Relaxed structures: CrPd3

Hydrostatic pressure was applied to CrPd3. The atoms and the lattice relaxed at each pressure.

CrPd3 (I4/mmm), spin-polarized, relaxed in r2SCAN (VASP):
{"group": "I4/mmm", "cell": {"a": 3.921, "c": 15.459}, "sites": [["Cr", "4e", 0, 0, 0.1244], ["Pd", "4c", 0, 0.5, 0], ["Pd", "4d", 0, 0.5, 0.25], ["Pd", "4e", 0, 0, 0.3744]]}

CrPd3 (I4/mmm), spin-polarized, relaxed in TM (VASP):
{"group": "I4/mmm", "cell": {"a": 3.883, "c": 15.277}, "sites": [["Cr", "4e", 0, 0, 0.1249], ["Pd", "4c", 0, 0.5, 0], ["Pd", "4d", 0, 0.5, 0.25], ["Pd", "4e", 0, 0, 0.3745]]}

CrPd3 (I4/mmm), at 2.5 GPa, spin-polarized, relaxed in r2SCAN (VASP):
{"group": "I4/mmm", "cell": {"a": 3.902, "c": 15.38}, "sites": [["Cr", "4e", 0, 0, 0.1245], ["Pd", "4c", 0, 0.5, 0], ["Pd", "4d", 0, 0.5, 0.25], ["Pd", "4e", 0, 0, 0.3744]]}

CrPd3 (I4/mmm), at 2.5 GPa, spin-polarized, relaxed in PBEsol (VASP):
{"group": "I4/mmm", "cell": {"a": 3.826, "c": 15.215}, "sites": [["Cr", "4e", 0, 0, 0.1261], ["Pd", "4c", 0, 0.5, 0], ["Pd", "4d", 0, 0.5, 0.25], ["Pd", "4e", 0, 0, 0.3753]]}

CrPd3 (I4/mmm), at 2.5 GPa, spin-polarized, relaxed in TM (VASP):
{"group": "I4/mmm", "cell": {"a": 3.861, "c": 15.221}, "sites": [["Cr", "4e", 0, 0, 0.1253], ["Pd", "4c", 0, 0.5, 0], ["Pd", "4d", 0, 0.5, 0.25], ["Pd", "4e", 0, 0, 0.3747]]}

CrPd3 (I4/mmm), at 5 GPa, spin-polarized, relaxed in r2SCAN (VASP):
{"group": "I4/mmm", "cell": {"a": 3.884, "c": 15.31}, "sites": [["Cr", "4e", 0, 0, 0.1245], ["Pd", "4c", 0, 0.5, 0], ["Pd", "4d", 0, 0.5, 0.25], ["Pd", "4e", 0, 0, 0.3744]]}

CrPd3 (I4/mmm), at 5 GPa, spin-polarized, relaxed in PBEsol (VASP):
{"group": "I4/mmm", "cell": {"a": 3.809, "c": 15.161}, "sites": [["Cr", "4e", 0, 0, 0.1262], ["Pd", "4c", 0, 0.5, 0], ["Pd", "4d", 0, 0.5, 0.25], ["Pd", "4e", 0, 0, 0.3754]]}

CrPd3 (I4/mmm), at 5 GPa, spin-polarized, relaxed in TM (VASP):
{"group": "I4/mmm", "cell": {"a": 3.838, "c": 15.182}, "sites": [["Cr", "4e", 0, 0, 0.1259], ["Pd", "4c", 0, 0.5, 0], ["Pd", "4d", 0, 0.5, 0.25], ["Pd", "4e", 0, 0, 0.375]]}

CrPd3 (I4/mmm), at 7.5 GPa, spin-polarized, relaxed in r2SCAN (VASP):
{"group": "I4/mmm", "cell": {"a": 3.868, "c": 15.246}, "sites": [["Cr", "4e", 0, 0, 0.1245], ["Pd", "4c", 0, 0.5, 0], ["Pd", "4d", 0, 0.5, 0.25], ["Pd", "4e", 0, 0, 0.3744]]}

CrPd3 (I4/mmm), at 7.5 GPa, spin-polarized, relaxed in PBEsol (VASP):
{"group": "I4/mmm", "cell": {"a": 3.794, "c": 15.108}, "sites": [["Cr", "4e", 0, 0, 0.1262], ["Pd", "4c", 0, 0.5, 0], ["Pd", "4d", 0, 0.5, 0.25], ["Pd", "4e", 0, 0, 0.3754]]}

CrPd3 (I4/mmm), at 7.5 GPa, spin-polarized, relaxed in TM (VASP):
{"group": "I4/mmm", "cell": {"a": 3.818, "c": 15.144}, "sites": [["Cr", "4e", 0, 0, 0.1261], ["Pd", "4c", 0, 0.5, 0], ["Pd", "4d", 0, 0.5, 0.25], ["Pd", "4e", 0, 0, 0.3751]]}

CrPd3 (I4/mmm), at 10 GPa, spin-polarized, relaxed in r2SCAN (VASP):
{"group": "I4/mmm", "cell": {"a": 3.853, "c": 15.183}, "sites": [["Cr", "4e", 0, 0, 0.1245], ["Pd", "4c", 0, 0.5, 0], ["Pd", "4d", 0, 0.5, 0.25], ["Pd", "4e", 0, 0, 0.3743]]}

CrPd3 (I4/mmm), at 10 GPa, spin-polarized, relaxed in PBEsol (VASP):
{"group": "I4/mmm", "cell": {"a": 3.78, "c": 15.058}, "sites": [["Cr", "4e", 0, 0, 0.1262], ["Pd", "4c", 0, 0.5, 0], ["Pd", "4d", 0, 0.5, 0.25], ["Pd", "4e", 0, 0, 0.3754]]}

CrPd3 (I4/mmm), at 10 GPa, spin-polarized, relaxed in TM (VASP):
{"group": "I4/mmm", "cell": {"a": 3.802, "c": 15.101}, "sites": [["Cr", "4e", 0, 0, 0.1262], ["Pd", "4c", 0, 0.5, 0], ["Pd", "4d", 0, 0.5, 0.25], ["Pd", "4e", 0, 0, 0.3752]]}
